Relaxed point defects in MnMg7O8 (Fm-3m)

Each is one defect in a periodic cell, named by the atoms that it adds and removes. Nearby atoms may have rearranged, and its site needn't be the most stable one. Unless it was free, the lattice is the bulk crystal's, which may come from another functional.

One Mn vacancy (Mg56Mn7O64, net moment 7 μB), relaxed in r2SCAN+U:
127
Lattice="-8.4817 0 -8.4817 0 -8.4817 8.4817 -8.4817 8.4817 0" pbc="T T T"
Mg -8.482 -2.046 -6.429
Mg -10.527 0 -6.429
Mg -6.436 0 -6.429
Mg -8.482 2.046 -6.429
O -10.606 2.124 -6.366
O -14.839 6.357 -6.366
Mg -12.713 2.121 -6.342
O -12.723 4.241 -6.314
Mg -10.603 4.231 -6.342
Mg -14.842 4.251 -6.342
Mg -12.733 6.361 -6.342
O -8.482 0 -6.243
Mg -10.589 -2.107 -4.25
Mg -6.375 -2.107 -4.25
Mg -10.589 2.107 -4.25
Mg -6.375 2.107 -4.25
O -8.482 -2.088 -4.228
O -10.57 0 -4.228
Mg -8.482 0 -4.246
O -6.393 0 -4.228
Mn -4.241 0 -4.241
O -8.482 2.088 -4.228
O -12.723 2.165 -4.241
O -14.798 4.241 -4.241
Mg -12.723 4.241 -4.241
O -10.647 4.241 -4.241
Mn -8.482 4.241 -4.241
O -12.723 6.317 -4.241
O -12.723 4.241 -2.168
O -8.482 -4.225 -2.054
O -10.605 -2.123 -2.11
Mg -8.482 -2.124 -2.131
O -6.358 -2.123 -2.11
O -12.706 0 -2.054
Mg -10.606 0 -2.131
O -8.482 0 -2.147
Mg -6.358 0 -2.131
O -4.257 0 -2.054
O -14.839 2.124 -2.115
Mg -12.733 2.121 -2.14
O -10.605 2.123 -2.11
Mg -8.482 2.124 -2.131
O -6.358 2.123 -2.11
Mg -14.842 4.231 -2.14
O -8.482 4.225 -2.054
Mg -10.603 4.251 -2.14
Mg -12.713 6.361 -2.14
O -10.606 6.357 -2.115
Mg -6.447 -6.447 0
O -8.482 -6.207 0
O -10.726 -4.233 0
Mg -8.482 -4.237 0
O -6.237 -4.233 0
Mn -4.241 -4.241 0
O -12.715 -2.245 0
O -8.482 -2.181 0
O -4.248 -2.245 0
Mg -10.6 -2.118 0
Mg -6.363 -2.118 0
Mg -2.034 -2.034 0
O -14.688 0 0
Mg -12.719 0 0
O -10.663 0 0
Mn -8.482 0 0
O -6.301 0 0
Mg -4.245 0 0
O -2.275 0 0
Mg -2.034 2.034 0
Mg -10.6 2.118 0
Mg -6.363 2.118 0
O -12.715 2.245 0
O -8.482 2.181 0
O -4.248 2.245 0
O -10.726 4.233 0
Mg -8.482 4.237 0
O -6.237 4.233 0
Mn -4.241 4.241 0
O -8.482 6.207 0
Mg -6.447 6.447 0
O -6.357 -6.357 2.115
Mg -4.251 -6.361 2.14
Mg -6.361 -4.251 2.14
O -8.482 -4.225 2.054
Mg -2.121 -4.231 2.14
O -10.605 -2.123 2.11
Mg -8.482 -2.124 2.131
O -6.358 -2.123 2.11
Mg -4.231 -2.121 2.14
O -2.124 -2.124 2.115
O -12.706 0 2.054
Mg -10.606 0 2.131
O -8.482 0 2.147
Mg -6.358 0 2.131
O -4.257 0 2.054
O -10.605 2.123 2.11
Mg -8.482 2.124 2.131
O -6.358 2.123 2.11
O -8.482 4.225 2.054
O -4.241 -4.241 2.168
O -4.241 -6.317 4.241
O -6.317 -4.241 4.241
Mg -4.241 -4.241 4.241
O -2.165 -4.241 4.241
Mn 0 -4.241 4.241
O -4.241 -2.165 4.241
O -8.482 -2.088 4.228
O -10.57 0 4.228
Mg -8.482 0 4.246
O -6.393 0 4.228
Mn -4.241 0 4.241
O -8.482 2.088 4.228
Mg -10.589 -2.107 4.25
Mg -6.375 -2.107 4.25
Mg -10.589 2.107 4.25
Mg -6.375 2.107 4.25
O -8.482 0 6.243
Mg -4.231 -6.361 6.342
Mg -2.121 -4.251 6.342
Mg -6.361 -4.231 6.342
O -4.241 -4.241 6.314
Mg -4.251 -2.121 6.342
O -2.124 -6.357 6.366
O -6.357 -2.124 6.366
Mg -8.482 -2.046 6.429
Mg -10.527 0 6.429
Mg -6.436 0 6.429
Mg -8.482 2.046 6.429
